Relaxed surfaces of Ga4BiAs3 (P-43m)

Miller indices refer to the conventional cell with roughly a = 5.9 Å. A slab's termination, or an adsorbate's site, needn't be the most stable one. Unless it was free, the lattice is the bulk crystal's, which may come from another functional.

A (110) slab with AsBiGa2 beyond the crystal's formula (10 As, 4 Bi and 14 Ga atoms), relaxed in r2SCAN+rVV10:
28
Lattice="5.8151 0 0 0 8.2238 0 0 0 26.7957" pbc="T T F"
Bi 0.137 4.112 6.706
As 0.029 0 7.116
Ga 4.663 2.014 7.765
Ga 4.663 6.21 7.765
Ga 1.481 0 9.118
Ga 1.336 4.112 9.188
As 2.806 2.095 9.335
As 2.806 6.129 9.335
Bi 5.775 0 11.325
As 5.73 4.112 11.275
Ga 4.216 2.148 11.377
Ga 4.216 6.076 11.377
Ga 1.421 4.112 13.259
As 2.814 2.056 13.398
As 2.814 6.168 13.398
Ga 1.421 0 13.537
Ga 4.216 1.964 15.418
Ga 4.216 6.26 15.418
As 5.73 0 15.521
Bi 5.775 4.112 15.471
As 2.806 2.017 17.461
As 2.806 6.207 17.461
Ga 1.336 0 17.608
Ga 1.481 4.112 17.678
Ga 4.663 2.098 19.031
Ga 4.663 6.126 19.031
As 0.029 4.112 19.68
Bi 0.137 0 20.09

A (110) slab with As2Bi2Ga6 beyond the crystal's formula (14 As, 6 Bi and 22 Ga atoms), relaxed in r2SCAN+rVV10:
42
Lattice="5.8151 0 0 0 16.4476 0 0 0 26.6064" pbc="T T F"
Ga 2.587 0 8.586
Bi 0.049 4.086 8.669
Bi 0.049 12.361 8.669
As 5.794 8.224 9.041
As 0.082 0 9.189
Ga 4.351 1.966 9.378
Ga 4.351 14.482 9.378
Ga 4.595 6.219 9.686
Ga 4.595 10.229 9.686
Ga 1.396 8.224 11.069
Ga 1.258 4.091 11.16
Ga 1.258 12.357 11.16
Ga 1.423 0 11.286
As 2.773 2.094 11.295
As 2.736 6.124 11.252
As 2.736 10.324 11.252
As 2.773 14.354 11.295
Bi 5.564 0 13.303
Ga 4.173 2.277 13.303
As 5.719 4.16 13.303
Ga 4.132 6.077 13.303
Bi 5.728 8.224 13.303
Ga 4.132 10.37 13.303
As 5.719 12.287 13.303
Ga 4.173 14.17 13.303
Ga 1.423 0 15.32
As 2.773 2.094 15.311
As 2.773 14.354 15.311
Ga 1.258 4.091 15.447
As 2.736 6.124 15.354
As 2.736 10.324 15.354
Ga 1.258 12.357 15.447
Ga 1.396 8.224 15.538
Ga 4.595 6.219 16.92
Ga 4.595 10.229 16.92
Ga 4.351 1.966 17.228
Ga 4.351 14.482 17.228
As 0.082 0 17.417
As 5.794 8.224 17.565
Bi 0.049 4.086 17.938
Bi 0.049 12.361 17.938
Ga 2.587 0 18.02

A (110) slab with Bi2 beyond the crystal's formula (18 As, 8 Bi and 24 Ga atoms), relaxed in r2SCAN+rVV10:
50
Lattice="8.2238 0 0 0 11.6302 0 0 0 26.7957" pbc="T T F"
Bi 0 11.37 6.766
As 4.112 11.56 7.071
Bi 0 7.07 7.717
Ga 2.096 1.054 7.766
Ga 6.128 1.054 7.766
Ga 4.112 9.805 8.894
As 1.841 8.587 9.234
As 6.383 8.587 9.234
As 1.908 2.972 9.287
As 6.316 2.972 9.287
Ga 0 4.719 9.287
Ga 0 10.262 9.306
Ga 4.112 3.909 9.586
Bi 4.112 11.519 11.117
Bi 4.112 5.951 11.233
As 0 0.038 11.342
Ga 1.965 1.509 11.361
Ga 6.259 1.509 11.361
Ga 1.862 7.397 11.389
Ga 6.362 7.397 11.389
As 0 5.808 11.515
As 2.056 2.898 13.398
As 6.168 2.898 13.398
Ga 0 4.278 13.436
Ga 4.112 4.278 13.359
As 2.056 8.801 13.398
As 6.168 8.801 13.398
Ga 0 10.203 13.356
Ga 4.112 10.203 13.44
As 4.112 5.808 15.281
Ga 2.147 1.509 15.435
Ga 6.076 1.509 15.435
Ga 2.25 7.397 15.407
Ga 5.974 7.397 15.407
As 4.112 0.038 15.453
Bi 0 5.951 15.563
Bi 0 11.519 15.678
Ga 0 3.909 17.21
As 2.204 2.972 17.508
As 6.02 2.972 17.508
Ga 4.112 4.719 17.508
Ga 4.112 10.262 17.489
As 2.271 8.587 17.562
As 5.953 8.587 17.562
Ga 0 9.805 17.902
Ga 2.016 1.054 19.03
Ga 6.208 1.054 19.03
Bi 4.112 7.07 19.079
As 0 11.56 19.724
Bi 4.112 11.37 20.029

A (110) slab (6 As, 2 Bi and 8 Ga atoms), relaxed in RPBE with the first 8 atoms held:
16
Lattice="5.9888 0 0 0 8.4694 0 0 0 20.9068" pbc="T T F"
As 3.244 2.199 5.946
As 3.244 6.271 5.946
Ga 2.134 0 6.491
Ga 1.916 4.235 6.576
Bi 0 0 8.192
Ga 4.425 2.212 8.192
As 0 4.235 8.192
Ga 4.425 6.257 8.192
As 2.983 2.142 10.29
As 2.983 6.328 10.29
Ga 1.472 4.235 10.361
Ga 1.576 0 10.481
Ga 4.884 2.058 11.895
Ga 4.884 6.411 11.895
As 0.12 0 12.562
Bi 0.233 4.235 12.906

A (110) slab with O added as an adsorbate (6 As, 2 Bi, 8 Ga and 1 O atoms), relaxed in RPBE with the first 8 atoms held:
17
Lattice="5.9888 0 0 0 8.4694 0 0 0 20.9068" pbc="T T F"
As 3.244 2.199 5.946
As 3.244 6.271 5.946
Ga 2.134 0 6.491
Ga 1.916 4.235 6.576
Bi 0 0 8.192
Ga 4.425 2.212 8.192
As 0 4.235 8.192
Ga 4.425 6.257 8.192
As 2.954 6.297 10.227
As 3.022 2.112 10.339
Ga 1.423 4.206 10.42
Ga 1.606 8.444 10.433
Ga 4.985 1.885 11.886
Ga 4.633 6.56 12.006
As 0.239 8.324 12.564
Bi 0.352 3.961 13.084
O 4.589 5.176 13.193

A (110) slab (6 As, 2 Bi and 8 Ga atoms), relaxed in RPBE with the first 8 atoms held:
16
Lattice="5.9888 0 0 0 8.4694 0 0 0 20.9068" pbc="T T F"
Bi 0.321 4.235 5.601
As 0.147 0 5.883
Ga 4.925 2.066 6.524
Ga 4.925 6.403 6.524
Ga 1.564 0 8.003
As 2.994 2.117 8.097
As 2.994 6.352 8.097
Ga 1.564 4.235 8.192
As 5.952 4.233 10.186
Ga 4.387 2.22 10.255
Ga 4.387 6.246 10.254
Bi 0.022 8.468 10.304
Ga 1.854 4.235 11.83
Ga 2.162 0.002 11.981
As 3.218 2.231 12.5
As 3.216 6.241 12.499

A (110) slab with CO added as an adsorbate (6 As, 2 Bi, 1 C, 8 Ga and 1 O atoms), relaxed in RPBE with the first 8 atoms held:
18
Lattice="5.9888 0 0 0 8.4694 0 0 0 20.9068" pbc="T T F"
Bi 0.321 4.235 5.601
As 0.147 0 5.883
Ga 4.925 2.066 6.524
Ga 4.925 6.403 6.524
Ga 1.564 0 8.003
As 2.994 2.117 8.097
As 2.994 6.352 8.097
Ga 1.564 4.235 8.192
As 5.954 4.236 10.185
Bi 0.009 0.001 10.276
Ga 4.382 2.23 10.26
Ga 4.381 6.241 10.26
Ga 1.854 4.236 11.83
Ga 2.067 0.002 12.082
As 3.216 2.236 12.496
As 3.216 6.236 12.496
C 0.855 0.009 13.973
O 0.22 0.021 14.922

A (110) slab with CO added as an adsorbate (6 As, 2 Bi, 1 C, 8 Ga and 1 O atoms), relaxed in RPBE with the first 8 atoms held:
18
Lattice="5.9888 0 0 0 8.4694 0 0 0 20.9068" pbc="T T F"
As 3.244 2.199 5.946
As 3.244 6.271 5.946
Ga 2.134 0 6.491
Ga 1.916 4.235 6.576
Bi 0 0 8.192
Ga 4.425 2.212 8.192
As 0 4.235 8.192
Ga 4.425 6.257 8.192
As 2.985 2.14 10.276
As 2.983 6.33 10.291
Ga 1.474 4.232 10.359
Ga 1.576 0.005 10.473
Ga 4.887 6.405 11.889
Ga 4.778 2.025 12.011
As 0.143 8.446 12.563
Bi 0.239 4.232 12.891
C 3.648 1.847 13.965
O 3.404 1.803 15.082

A (110) slab with N added as an adsorbate (6 As, 2 Bi, 8 Ga and 1 N atoms), relaxed in RPBE with the first 8 atoms held:
17
Lattice="5.9888 0 0 0 8.4694 0 0 0 20.9068" pbc="T T F"
Bi 0.321 4.235 5.601
As 0.147 0 5.883
Ga 4.925 2.066 6.524
Ga 4.925 6.403 6.524
Ga 1.564 0 8.003
As 2.994 2.117 8.097
As 2.994 6.352 8.097
Ga 1.564 4.235 8.192
As 5.925 4.225 10.114
Ga 4.398 2.22 10.212
Ga 4.386 6.253 10.291
Bi 0.08 0.017 10.368
Ga 2.271 0.43 11.989
Ga 1.571 4.151 11.973
As 3.348 2.543 12.513
As 3.209 6.622 12.595
N 1.656 5.79 12.875

A (110) slab with C added as an adsorbate (6 As, 2 Bi, 1 C and 8 Ga atoms), relaxed in RPBE with the first 8 atoms held:
17
Lattice="5.9888 0 0 0 8.4694 0 0 0 20.9068" pbc="T T F"
As 3.244 2.199 5.946
As 3.244 6.271 5.946
Ga 2.134 0 6.491
Ga 1.916 4.235 6.576
Bi 0 0 8.192
Ga 4.425 2.212 8.192
As 0 4.235 8.192
Ga 4.425 6.257 8.192
As 2.982 2.157 10.311
Ga 1.507 4.245 10.319
As 3.022 6.315 10.271
Ga 1.549 8.462 10.527
Ga 5.054 6.292 11.737
C 0.103 8.039 11.844
Ga 4.649 2.374 12.169
Bi 0.417 4.274 12.934
As 4.865 0.09 13.13

A (320) slab (42 As, 14 Bi and 56 Ga atoms), relaxed in r2SCAN+rVV10:
112
Lattice="11.6302 0 0 0 20.9666 0 0 0 25.7497" pbc="T T F"
Bi 11.001 7.499 7.243
As 2.596 18.431 7.233
As 9.006 1.345 7.733
As 3.063 1.503 7.909
As 0.057 12 7.898
As 5.877 12.186 7.884
Ga 10.507 9.925 8.236
Bi 0.401 16.267 8.196
Ga 1.786 20.426 8.152
Bi 5.991 16.256 8.363
Ga 6.874 0.791 8.511
As 3.034 5.751 8.7
As 9.033 6.051 8.697
Ga 2.05 3.53 8.766
Ga 4.427 10.606 8.762
Ga 10.564 13.987 8.887
Ga 4.623 14.067 8.94
Ga 8.421 3.504 9.047
Ga 4.102 18.091 9.065
Ga 1.231 7.331 9.258
Ga 10.502 17.934 9.607
Ga 7.524 7.642 9.702
As 5.579 20.13 9.695
As 11.571 20.129 9.74
As 2.657 9.488 9.797
As 8.609 9.808 9.759
Ga 1.412 11.714 9.922
Ga 10.015 1.024 9.969
Ga 7.261 11.866 9.972
Bi 5.787 3.182 10.126
Ga 4.076 1.098 10.15
Bi 11.481 3.286 10.291
As 2.77 13.747 10.502
As 8.646 13.811 10.469
Ga 4.182 5.293 10.802
Ga 7.101 15.73 10.808
Ga 1.343 15.813 10.784
Ga 10.09 5.523 10.927
As 2.883 17.713 11.232
As 8.619 17.711 11.175
As 5.7 7.208 11.283
As 0.008 7.343 11.414
Ga 7.285 19.814 11.483
Ga 1.484 19.712 11.636
Ga 10.065 9.231 11.743
Ga 4.186 9.133 11.758
As 8.634 0.863 11.987
Bi 5.674 11.326 12.044
As 2.718 0.811 12.138
Bi 11.589 11.38 12.138
Ga 7.229 2.875 12.369
Ga 1.37 2.851 12.494
Ga 4.138 13.434 12.545
Ga 9.985 13.479 12.513
As 11.554 15.356 12.838
As 2.861 4.801 12.884
As 8.676 4.876 12.865
As 5.739 15.287 12.911
Ga 4.17 17.164 13.237
Ga 9.953 17.209 13.204
Ga 7.185 6.826 13.256
Ga 1.414 6.802 13.38
As 8.533 8.866 13.611
Bi 5.774 19.264 13.612
Bi 11.49 19.318 13.705
As 2.819 8.814 13.763
Ga 4.25 0.446 14.007
Ga 10.001 0.544 13.991
Ga 7.299 10.932 14.114
As 5.823 2.334 14.336
Ga 1.47 10.829 14.266
As 11.515 2.469 14.467
As 8.698 12.931 14.518
As 2.804 12.933 14.575
Ga 4.275 4.154 14.822
Ga 9.997 4.383 14.948
Ga 1.286 14.914 14.942
Ga 7.158 14.831 14.966
As 8.585 16.897 15.248
As 2.831 16.832 15.281
Bi 5.666 6.391 15.459
Bi 11.602 6.495 15.624
Ga 9.891 8.579 15.6
Ga 4.2 8.653 15.78
Ga 1.446 18.777 15.778
Ga 7.227 18.93 15.828
As 8.472 0.189 15.953
Ga 1.709 2.035 16.047
As 5.756 10.515 16.01
As 2.794 20.836 15.991
As 11.394 10.513 16.055
Ga 4.687 12.71 16.143
Ga 7.046 2.346 16.491
Ga 2.606 6.173 16.703
Ga 9.917 12.552 16.684
Ga 10.438 16.577 16.809
Ga 4.749 16.656 16.863
Ga 7.865 6.147 16.983
Ga 10.242 20.038 16.988
As 3.218 3.626 17.053
As 8.849 3.926 17.05
Ga 1.059 8.886 17.239
Bi 0.176 14.387 17.387
Ga 4.691 20.718 17.513
Ga 7.601 10.218 17.598
Bi 6.216 14.376 17.553
As 8.878 8.174 17.84
As 0.062 18.458 17.866
As 5.872 18.643 17.852
As 3.191 8.332 18.016
Bi 5.186 2.178 18.507
As 8.411 12.212 18.516

A (211) slab (30 As, 10 Bi and 40 Ga atoms), relaxed in r2SCAN+rVV10 with the first 32 atoms held:
80
Lattice="8.2238 0 0 0 20.1441 0 0 0 25.143" pbc="T T F"
Ga 2.151 5.837 10.736
Ga 6.073 5.837 10.736
Ga 2.151 15.909 10.736
Ga 6.073 15.909 10.736
As 2.056 3.357 10.791
As 6.168 3.357 10.791
As 2.056 13.429 10.791
As 6.168 13.429 10.791
Bi 0 6.715 11.978
As 4.112 6.715 11.978
Ga 0 9.349 11.978
Bi 0 16.787 11.978
As 4.112 16.787 11.978
Ga 0 19.421 11.978
Ga 4.112 9.194 12.087
Ga 4.112 19.266 12.087
Ga 1.961 2.479 13.11
Ga 6.262 2.479 13.11
Ga 1.961 12.551 13.11
Ga 6.262 12.551 13.11
As 2.056 0 13.165
As 6.168 0 13.165
As 2.056 10.072 13.165
As 6.168 10.072 13.165
As 0 3.357 14.352
Bi 4.112 3.357 14.352
Ga 4.112 5.991 14.352
As 0 13.429 14.352
Bi 4.112 13.429 14.352
Ga 4.112 16.063 14.352
Ga 0 5.837 14.461
Ga 0 15.909 14.461
Bi 0.85 3.077 6.94
Bi 7.374 13.149 6.94
As 3.633 3.332 7.221
As 4.591 13.404 7.221
Ga 6.531 9.28 7.555
Ga 1.693 19.352 7.555
Ga 8.206 5.445 7.814
Ga 4.007 5.588 7.831
Ga 0.018 15.517 7.814
Ga 4.217 15.66 7.831
As 6.141 6.669 8.397
As 1.965 6.821 8.449
As 2.083 16.741 8.397
As 6.259 16.893 8.449
Ga 1.974 9.222 9.062
Ga 6.25 19.294 9.062
Bi 4.438 10.011 9.463
Bi 3.786 20.083 9.463
As 0.156 0.06 9.642
Ga 0.032 2.562 9.598
Ga 4.082 2.629 9.596
As 8.068 10.132 9.642
Ga 8.192 12.634 9.598
Ga 4.141 12.701 9.596
As 2.059 6.918 15.45
As 6.164 6.919 15.452
As 2.06 16.991 15.452
As 6.164 16.99 15.45
Ga 2.104 9.571 15.616
Ga 6.128 9.581 15.615
Ga 6.12 19.643 15.616
Ga 2.096 19.653 15.615
Ga 8.215 2.561 16.724
Ga 0.008 12.633 16.724
Ga 4.122 2.347 16.889
As 4.115 9.963 16.931
Ga 4.102 12.419 16.889
As 4.109 20.035 16.931
Ga 2.219 5.204 17.041
Ga 6 5.2 17.038
Ga 2.223 15.272 17.038
Ga 6.005 15.276 17.041
Bi 0.005 9.967 17.256
Bi 8.219 20.039 17.256
As 2.045 3.209 18.129
As 6.18 3.215 18.148
As 2.044 13.287 18.148
As 6.179 13.281 18.129

A (211) slab (30 As, 10 Bi and 40 Ga atoms), relaxed in r2SCAN+rVV10 with the first 24 atoms held:
80
Lattice="10.072 0 0 0 16.4476 0 0 0 26.33" pbc="T T F"
Bi 6.715 0 11.978
Ga 9.349 0 11.978
As 6.715 4.112 11.978
Bi 6.715 8.224 11.978
Ga 9.349 8.224 11.978
As 6.715 12.336 11.978
Ga 9.194 4.112 12.087
Ga 9.194 12.336 12.087
Ga 2.479 1.961 13.11
Ga 2.479 6.262 13.11
Ga 2.479 10.185 13.11
Ga 2.479 14.486 13.11
As 0 2.056 13.165
As 0 6.168 13.165
As 0 10.28 13.165
As 0 14.392 13.165
As 3.357 0 14.352
Bi 3.357 4.112 14.352
Ga 5.991 4.112 14.352
As 3.357 8.224 14.352
Bi 3.357 12.336 14.352
Ga 5.991 12.336 14.352
Ga 5.837 0 14.461
Ga 5.837 8.224 14.461
Bi 3.22 15.646 6.92
Ga 5.193 4.262 7.113
As 3.489 12.874 7.171
Ga 5.585 0.006 7.844
Ga 5.742 12.412 7.857
As 6.35 6.358 8.315
As 6.374 10.116 8.258
As 6.497 2.177 8.364
As 6.792 14.467 8.533
Ga 8.604 6.067 8.894
Ga 8.69 10.115 8.877
Ga 8.827 2.016 8.968
Ga 9.114 14.52 9.02
Ga 3.178 4.093 9.08
Bi 0.263 4.135 9.505
As 9.984 8.136 9.527
Bi 0.132 12.204 9.491
Ga 2.832 12.435 9.504
As 0.131 0.092 9.618
Ga 2.7 16.43 9.551
Ga 2.39 8.22 9.98
As 3.291 2.076 10.736
Ga 5.812 6.064 10.677
As 3.368 10.337 10.722
Ga 5.852 10.386 10.701
Ga 5.752 2.17 10.781
As 3.302 6.115 10.761
As 3.33 14.421 10.831
Ga 5.78 14.273 10.851
As 6.909 10.293 15.444
As 6.84 14.336 15.416
Ga 9.218 1.921 15.502
As 6.745 2.092 15.468
As 6.818 6.163 15.495
Ga 9.344 6.286 15.536
Ga 9.335 14.354 15.597
Ga 9.55 10.36 15.664
As 0.164 4.081 16.417
Ga 2.595 8.176 16.743
Ga 3.013 0.014 16.828
Ga 2.425 12.429 16.907
As 10.017 12.4 16.9
Ga 2.706 4.067 16.989
Ga 5.204 10.46 17.051
Bi 9.717 -0.001 17.342
Bi 9.992 8.23 17.26
Ga 5.768 14.872 17.516
Ga 5.647 5.657 17.581
Ga 5.893 1.898 17.775
As 3.371 6.207 18.074
As 3.2 10.283 18.115
As 3.442 14.418 18.102
As 3.428 1.998 18.154
Ga 8.692 4.054 18.177
As 7.199 16.422 18.695
Bi 6.538 4.035 19.586

A (110) slab with H added as an adsorbate (6 As, 2 Bi, 8 Ga and 1 H atoms), relaxed in RPBE with the first 8 atoms held:
17
Lattice="5.9888 0 0 0 8.4694 0 0 0 20.9068" pbc="T T F"
Bi 0.321 4.235 5.601
As 0.147 0 5.883
Ga 4.925 2.066 6.524
Ga 4.925 6.403 6.524
Ga 1.564 0 8.003
As 2.994 2.117 8.097
As 2.994 6.352 8.097
Ga 1.564 4.235 8.192
As 5.917 4.178 10.146
Ga 4.471 6.293 10.187
Ga 4.333 2.131 10.267
Bi 0.108 0.023 10.394
Ga 1.802 4.081 11.75
As 2.864 6.313 12.174
Ga 1.804 0.248 12.637
As 3.283 2.344 12.568
H 3.851 5.915 13.277

A (110) slab with H added as an adsorbate (6 As, 2 Bi, 8 Ga and 1 H atoms), relaxed in RPBE with the first 8 atoms held:
17
Lattice="5.9888 0 0 0 8.4694 0 0 0 20.9068" pbc="T T F"
Bi 0.321 4.235 5.601
As 0.147 0 5.883
Ga 4.925 2.066 6.524
Ga 4.925 6.403 6.524
Ga 1.564 0 8.003
As 2.994 2.117 8.097
As 2.994 6.352 8.097
Ga 1.564 4.235 8.192
As 5.946 4.235 10.174
Ga 4.366 2.179 10.271
Ga 4.366 6.29 10.271
Bi 0.152 0 10.371
Ga 1.846 4.235 11.831
As 3.147 2.202 12.438
As 3.147 6.267 12.438
Ga 1.843 0 12.617
H 0.998 0 13.952

A (110) slab with H added as an adsorbate (6 As, 2 Bi, 8 Ga and 1 H atoms), relaxed in RPBE with the first 8 atoms held:
17
Lattice="5.9888 0 0 0 8.4694 0 0 0 20.9068" pbc="T T F"
As 3.244 2.199 5.946
As 3.244 6.271 5.946
Ga 2.134 0 6.491
Ga 1.916 4.235 6.576
Bi 0 0 8.192
Ga 4.425 2.212 8.192
As 0 4.235 8.192
Ga 4.425 6.257 8.192
As 2.965 2.199 10.297
As 2.965 6.271 10.297
Ga 1.685 0 10.407
Ga 1.4 4.235 10.355
Ga 4.653 2.245 12.103
Ga 4.653 6.224 12.103
As 5.816 0 12.211
Bi 0.288 4.235 13.019
H 0.558 0 13.56
